Relaxed structures: I-42d CuAlS2(110) on Ia-3 Y2O3(110)

4 cells of CuAlS2(110) on 2 of Y2O3(110), with [001] along [001]; the film is strained by +1.3% and +0.3% in the plane and −0.7% along its normal. The learned potential PET-MAD placed the film on the substrate, for up to three pairs of terminations. DFT then relaxed up to 6 Å on each side of the interface, with the rest of the substrate held and the rest of the film rigid, and the same atoms of each slab alone.

The strained slab of I-42d CuAlS2(110) alone (40 Al, 40 Cu and 80 S atoms), relaxed in r2SCAN+rVV10:
160
Lattice="6.1113 8.6428 0 -12.2227 8.6428 0 0 0 30.72" pbc="T T F"
S -0.591 2.446 6.684
S -6.702 6.767 6.684
S -0.591 8.928 6.684
S -6.702 13.249 6.684
S -3.697 4.592 7.043
S 2.415 6.753 7.043
S -9.808 8.913 7.043
S -3.696 11.074 7.043
Al 1.336 2.14 7.6
Cu -1.5 4.256 7.551
Al -4.775 6.462 7.6
Cu -7.611 8.577 7.551
Al 1.336 8.623 7.6
Cu -1.499 10.738 7.551
Al -4.775 12.944 7.6
Cu -7.611 15.059 7.551
Cu -1.126 1.528 8.687
Cu -7.237 5.849 8.686
Cu -1.126 8.01 8.687
Cu -7.237 12.331 8.687
S -3.541 7.862 8.838
S 2.571 10.023 8.838
S -9.652 12.183 8.837
S -3.541 14.344 8.837
Al -4.38 3.48 8.858
Al 1.731 5.64 8.858
S -0.541 5.729 8.93
Al -10.492 7.801 8.858
S 5.57 7.89 8.93
Al -4.38 9.962 8.858
S -6.653 10.051 8.93
S -0.541 12.212 8.93
S -3.619 4.573 10.713
Al -1.352 4.608 10.721
S 2.492 6.734 10.713
Cu -4.377 6.756 10.68
Al 4.759 6.768 10.721
S -9.73 8.895 10.713
Al -7.464 8.929 10.721
Cu 1.734 8.917 10.68
Cu -10.488 11.078 10.68
S -3.619 11.055 10.713
Al -1.352 11.09 10.721
Cu -4.377 13.238 10.68
S -0.587 2.467 10.751
S -6.698 6.788 10.751
S -0.587 8.949 10.751
S -6.698 13.27 10.751
Al -1.343 1.343 12.582
Cu -4.406 3.513 12.573
Al -7.455 5.665 12.582
S -0.599 5.681 12.558
Cu 1.706 5.674 12.573
Cu -10.517 7.835 12.573
S -3.61 7.831 12.608
Al -1.343 7.825 12.582
S 5.512 7.842 12.558
S -6.71 10.003 12.558
Cu -4.406 9.995 12.573
S 2.501 9.992 12.608
Al -7.455 12.147 12.582
S -9.722 12.152 12.608
S -0.599 12.163 12.558
S -3.61 14.313 12.608
S -0.553 2.429 14.406
Al 1.713 2.422 14.43
Cu -1.35 4.593 14.442
Al -4.399 6.744 14.43
S -6.665 6.751 14.406
Cu 4.761 6.754 14.442
Cu -7.462 8.915 14.442
S -0.553 8.911 14.406
Al 1.713 8.904 14.43
Cu -1.35 11.075 14.442
S -6.665 13.233 14.406
Al -4.399 13.226 14.43
S -3.654 4.6 14.455
S 2.457 6.761 14.455
S -9.766 8.922 14.455
S -3.654 11.082 14.455
Cu -1.35 1.353 16.279
Al -4.399 3.504 16.288
S 2.457 3.521 16.264
Cu -7.461 5.674 16.279
S -0.554 5.67 16.314
Al 1.712 5.665 16.288
Al -10.51 7.825 16.288
S -3.655 7.842 16.264
Cu -1.35 7.835 16.279
S -6.666 9.992 16.314
Al -4.399 9.986 16.288
S 2.457 10.003 16.264
Cu -7.461 12.156 16.279
S -0.555 12.152 16.314
S -3.655 14.324 16.264
S -6.666 16.474 16.314
Cu 1.705 2.433 18.148
S -3.609 4.59 18.112
Al -1.343 4.583 18.136
Al 4.768 6.744 18.136
Cu -4.406 6.754 18.148
S 2.502 6.751 18.112
S -9.72 8.911 18.112
Al -7.454 8.904 18.136
Cu 1.705 8.915 18.148
S -3.609 11.072 18.112
Al -1.343 11.065 18.136
Cu -4.406 13.236 18.148
S -0.599 2.44 18.161
S -6.71 6.761 18.161
S -0.599 8.922 18.161
S -6.71 13.243 18.161
Al -1.349 1.368 20.002
Cu -4.382 3.505 20.048
Al -7.46 5.689 20.002
S -0.58 5.708 19.963
Cu 1.729 5.666 20.048
Cu -10.493 7.827 20.048
S -3.615 7.815 19.998
Al -1.349 7.85 20.002
S 5.531 7.869 19.963
S -6.691 10.03 19.963
Cu -4.382 9.988 20.048
S 2.496 9.976 19.998
S -9.727 12.136 19.998
Al -7.46 12.171 20.002
S -0.58 12.191 19.963
S -3.615 14.297 19.998
S -0.536 2.492 21.786
S -6.648 6.813 21.786
S -0.537 8.974 21.786
S -6.648 13.295 21.786
S -3.533 4.613 21.876
Al -4.377 6.709 21.851
S 2.578 6.774 21.876
S -9.645 8.935 21.876
Al 1.734 8.87 21.851
Al -10.488 11.03 21.851
S -3.533 11.095 21.876
Al -4.377 13.191 21.851
Cu -1.097 4.779 22.023
Cu -7.208 9.101 22.023
Cu -1.097 11.261 22.023
Cu -7.208 15.583 22.023
Al 1.334 5.378 23.099
Cu -1.514 7.49 23.133
Al -4.778 9.699 23.099
Cu 4.597 9.65 23.133
Cu -7.625 11.811 23.133
Al 1.334 11.86 23.099
Cu -1.514 13.972 23.133
Al -4.778 16.181 23.099
S 2.412 3.512 23.658
S -3.7 7.834 23.658
S 2.412 9.995 23.658
S -3.7 14.316 23.658
S -0.578 5.701 24.022
S 5.534 7.862 24.022
S -6.689 10.023 24.022
S -0.578 12.183 24.022

The interface (40 Al, 40 Cu, 120 O, 80 S and 80 Y atoms), relaxed in r2SCAN+rVV10:
360
Lattice="6.1113 8.6428 0 -12.2227 8.6428 0 0 0 50.4" pbc="T T F"
O -7.068 9.467 7.247
O 2.099 9.467 7.247
O -5.24 5.138 7.334
Y 1.737 5.123 7.294
O -3.744 8.007 7.26
O 5.423 8.007 7.26
O -8.296 13.781 7.334
Y -1.319 13.765 7.294
O -0.431 5.522 7.456
Y -1.753 7.263 7.508
Y -7.842 11.571 7.495
Y 1.325 11.571 7.495
O -3.487 14.165 7.456
Y -4.809 15.906 7.508
O 2.05 3.072 7.58
O -2.675 3.271 7.642
O -1.006 11.714 7.58
O -5.731 11.913 7.642
Y -4.915 9.826 7.668
Y 4.252 9.826 7.668
Y -4.772 6.605 8.873
Y 4.395 6.605 8.873
O -9.924 8.548 8.873
O -0.757 8.548 8.873
O -7.128 6.404 9.003
O 2.039 6.404 9.003
Y -1.496 4.283 9.123
Y -4.552 12.926 9.123
O -0.489 2.272 9.157
Y -7.665 8.625 9.19
Y 1.502 8.625 9.19
O -3.545 10.914 9.157
O -2.563 6.33 9.279
O -5.618 14.972 9.279
O -5.429 8.737 9.526
O 3.738 8.737 9.526
Y -10.536 10.656 9.475
Y -1.369 10.656 9.475
O -8.204 10.816 9.518
O 0.963 10.816 9.518
O -2.573 3.25 10.937
O -5.1 5.609 10.916
Y -1.328 7.403 10.889
O -5.628 11.893 10.937
O -8.156 14.252 10.916
Y -4.384 16.046 10.889
O -0.473 5.261 11.02
O -3.529 13.904 11.02
Y -1.347 1.367 11.1
Y -7.439 5.679 11.119
Y 1.728 5.679 11.119
Y -4.403 10.01 11.1
O 2.052 3.471 11.186
O -1.004 12.114 11.186
Y -4.769 3.394 11.34
O -8.332 7.836 11.262
O 0.835 7.836 11.262
O -11.372 9.431 11.275
O -2.205 9.431 11.275
Y -7.825 12.037 11.34
O -5.25 8.638 12.65
O 3.917 8.638 12.65
Y -1.726 4.462 12.726
O -2.329 6.713 12.731
Y -4.782 13.105 12.726
O -5.385 15.356 12.731
O -8.44 10.482 12.887
O 0.727 10.482 12.887
Y 1.528 2.161 12.969
Y -4.583 6.482 12.969
Y 4.583 6.482 12.969
Y -1.528 10.803 12.969
O -0.727 2.482 13.05
O -3.782 11.125 13.05
O -6.838 6.251 13.207
O 2.329 6.251 13.207
Y -7.441 8.502 13.212
Y 1.726 8.502 13.212
O -3.917 4.326 13.288
O -6.973 12.969 13.288
Y -1.329 0.94 14.597
Y -4.385 9.583 14.597
O 2.194 3.515 14.676
O -0.862 5.123 14.685
O -0.862 12.158 14.676
O -3.917 13.766 14.685
Y -1.726 7.282 14.84
O -11.228 9.496 14.758
O -2.061 9.496 14.758
Y -7.838 11.603 14.84
Y 1.329 11.603 14.84
Y -4.782 15.924 14.84
O -8.694 7.704 14.922
O 0.473 7.704 14.922
O -4.05 7.377 14.995
O 5.117 7.377 14.995
O -6.584 9.722 15.004
O 2.583 9.722 15.004
Y -7.838 5.542 15.083
Y 1.329 5.542 15.083
O -3.782 4.231 16.392
O -6.838 12.874 16.392
O -0.994 2.119 16.473
Y 1.329 2.301 16.468
O -4.05 10.761 16.473
Y -1.726 10.944 16.468
O -6.584 6.624 16.63
O 2.583 6.624 16.63
Y -1.528 4.321 16.711
Y -7.639 8.643 16.711
Y 1.528 8.643 16.711
Y -4.583 12.964 16.711
O -8.694 10.661 16.793
O 0.473 10.661 16.793
O -2.061 6.524 16.949
O -5.117 15.167 16.949
O 0.727 4.412 17.03
Y -4.385 6.342 16.954
O -2.329 13.055 17.03
Y -7.441 14.984 16.954
Y -4.385 3.101 18.339
Y -7.441 11.743 18.339
O -8.694 7.563 18.419
O 0.473 7.563 18.419
O -11.228 9.908 18.427
O -2.061 9.908 18.427
O -6.584 9.582 18.5
O 2.583 9.582 18.5
Y -1.329 1.361 18.582
Y -7.441 5.683 18.582
Y 1.726 5.683 18.582
Y -4.385 10.004 18.582
O -2.194 3.52 18.738
O -5.25 5.128 18.746
O -4.05 7.79 18.665
O 5.117 7.79 18.665
O -5.25 12.163 18.738
O -8.306 13.77 18.746
Y -10.893 7.703 18.826
Y -1.726 7.703 18.826
O 0.847 4.309 20.136
O -2.204 12.95 20.129
Y -7.822 8.788 20.215
Y 1.317 8.788 20.22
O -8.443 11.032 20.205
O 0.742 11.043 20.241
O -2.332 6.154 20.382
Y -4.578 6.486 20.445
O -5.385 14.808 20.378
Y 4.593 6.502 20.468
O -6.82 6.805 20.481
Y -10.699 10.784 20.462
Y -1.528 10.788 20.472
O 2.327 6.811 20.558
O -0.757 1.893 20.694
Y -1.337 4.161 20.701
O -10.027 8.627 20.733
O -0.876 8.636 20.718
O -3.803 10.579 20.693
Y -4.37 12.842 20.676
Y 1.719 5.236 22.066
Y -7.395 5.288 22.062
O -5.06 5.154 22.212
O 5.308 7.792 22.25
O -3.941 7.851 22.212
O -6.925 9.512 22.153
O 2.168 9.46 22.217
Y -7.822 11.635 22.329
Y 1.324 11.6 22.344
O -8.178 13.875 22.269
Y -4.734 15.976 22.339
O 2.138 3.1 22.419
Y -1.737 7.273 22.361
O -2.588 3.386 22.46
O -0.464 5.422 22.475
O -0.922 11.713 22.493
O -5.619 12.127 22.468
O -3.52 14.083 22.502
Y -4.759 9.899 22.588
Y -1.67 1.214 22.672
O -0.648 8.747 23.53
O -6.949 6.72 23.557
O -9.883 8.767 23.611
O -0.282 2.499 23.773
O -3.411 11.12 23.84
Y -4.801 6.644 23.911
Y 4.423 6.585 23.999
Y -1.495 4.291 24.115
O 1.95 6.231 24.126
Y -7.699 8.646 24.128
Y 1.472 8.576 24.137
Y -4.476 12.952 24.1
O -2.618 6.2 24.237
Y -1.379 10.552 24.336
Y -10.446 10.669 24.321
O 3.669 8.563 24.412
O -8.205 10.853 24.351
O -5.395 8.79 24.628
O -5.583 14.986 24.583
O 0.898 10.789 24.654
Al 1.769 5.668 25.831
Cu -2.102 6.946 26.016
S -8.843 7.028 26.093
Al -4.777 9.4 26.144
Al -4.952 15.745 26.066
S -2.519 2.871 26.221
S -5.605 4.972 26.17
Cu 4.146 9.302 26.239
Cu -7.938 11.369 26.244
Al 1.421 11.497 26.177
S -8.417 13.64 26.19
S 0.374 0.571 26.291
S -2.604 9.163 26.317
S -5.6 11.525 26.289
S 0.314 7.276 26.382
Cu -1.679 13.843 26.664
S 0.651 4.005 27.533
Cu -7.99 8.097 27.933
S -5.683 8.223 27.92
Al 1.195 1.83 27.988
Cu -1.589 3.937 28.038
Al -4.87 6.113 28.033
S -8.749 10.316 28.036
S 0.503 10.46 28.003
S -5.619 14.728 28.018
S -2.615 6.026 28.057
S 3.455 8.217 28.097
Cu -1.776 10.331 28.061
S -2.623 12.473 28.127
Al -4.901 12.604 28.13
Cu -7.908 14.716 28.136
Al 1.194 8.316 28.172
Cu 1.121 4.904 29.683
S 0.441 0.743 29.838
S -5.666 5.02 29.847
Cu -4.919 9.272 29.829
S -2.53 2.851 29.867
S 3.471 4.944 29.923
S -8.701 7.134 29.907
S 0.416 7.118 29.905
Al -1.847 7.154 29.866
S -2.606 9.282 29.928
Al 4.29 9.343 29.881
Al -7.964 11.466 29.852
S -5.697 11.453 29.887
Cu 1.276 11.51 29.907
Al -1.815 13.655 29.899
Cu -4.897 15.852 29.89
Cu 1.229 1.753 31.719
Al -1.833 3.923 31.727
Cu -4.883 6.074 31.719
S -2.578 6.067 31.704
Al 4.278 6.083 31.727
Al -7.945 8.244 31.727
Cu 1.229 8.235 31.719
S 3.533 8.227 31.704
S -8.689 10.388 31.704
Al -1.833 10.405 31.727
S -2.578 12.549 31.704
Cu -4.883 12.556 31.719
S 0.433 3.917 31.754
S -5.678 8.238 31.754
S 0.433 10.399 31.754
S -5.678 14.72 31.754
S -2.623 2.837 33.551
S -5.634 4.987 33.6
Al 1.222 5.004 33.576
S 3.488 4.997 33.551
S 0.477 7.148 33.6
S -8.735 7.158 33.551
Cu -1.826 7.155 33.587
S -11.745 9.309 33.6
Al -4.89 9.326 33.576
S -2.623 9.319 33.551
Cu 4.285 9.315 33.587
Cu -7.938 11.476 33.587
S -5.634 11.469 33.6
Al 1.222 11.486 33.576
Cu -1.827 13.637 33.587
Al -4.89 15.808 33.576
Al 1.222 1.762 35.433
Cu -1.827 3.913 35.425
S 0.478 3.906 35.41
Al -4.889 6.083 35.433
Cu 4.285 6.074 35.425
Cu -7.938 8.235 35.425
S -5.634 8.227 35.41
Al 1.222 8.244 35.433
Cu -1.827 10.395 35.425
S 0.478 10.388 35.41
Al -4.889 12.566 35.433
S -5.634 14.71 35.41
S -2.622 6.078 35.46
S 3.489 8.238 35.46
S -8.734 10.399 35.46
S -2.622 12.56 35.46
S 0.432 0.676 37.257
S -2.578 2.826 37.306
S -5.679 4.997 37.257
Cu 1.229 4.994 37.293
S -8.69 7.148 37.306
Al -1.834 7.165 37.282
S 0.432 7.158 37.257
Cu -4.882 9.315 37.293
S -2.578 9.309 37.306
Al 4.277 9.326 37.282
Al -7.945 11.486 37.282
S -5.679 11.479 37.257
Cu 1.229 11.476 37.293
S -8.69 13.63 37.306
Al -1.834 13.647 37.282
Cu -4.882 15.797 37.293
Al -1.828 3.898 39.148
S 0.438 3.933 39.144
S -2.597 6.04 39.109
Al 4.283 6.059 39.148
Al -7.94 8.22 39.148
S 3.515 8.2 39.109
S -5.673 8.255 39.144
S -8.708 10.361 39.109
Al -1.828 10.38 39.148
S 0.438 10.415 39.144
S -2.597 12.522 39.109
S -5.673 14.737 39.144
Cu 1.205 1.76 39.193
Cu -4.906 6.082 39.193
Cu 1.205 8.243 39.193
Cu -4.906 12.564 39.193
S -2.64 2.774 40.932
S 3.471 4.935 40.932
S -8.752 7.096 40.932
S -2.64 9.256 40.932
S 0.356 0.653 41.021
S -5.755 4.974 41.021
Al 1.2 5.039 40.996
S 0.356 7.135 41.021
Al -4.911 9.361 40.996
S -5.755 11.456 41.021
Al 1.2 11.521 40.996
Al -4.911 15.843 40.996
Cu -2.08 6.969 41.168
Cu 4.032 9.13 41.168
Cu -8.191 11.29 41.168
Cu -2.08 13.451 41.168
Al -4.511 6.37 42.244
Al 1.601 8.531 42.244
Al -10.622 10.692 42.244
Al -4.511 12.852 42.244
Cu -1.663 4.258 42.279
Cu 4.448 6.419 42.279
Cu -7.774 8.58 42.279
Cu -1.663 10.74 42.279
S 0.523 3.914 42.803
S -5.588 8.236 42.803
S 0.523 10.396 42.803
S -5.588 14.718 42.803
S -2.599 6.047 43.168
S 3.512 8.207 43.168
S -8.711 10.368 43.168
S -2.599 12.529 43.168
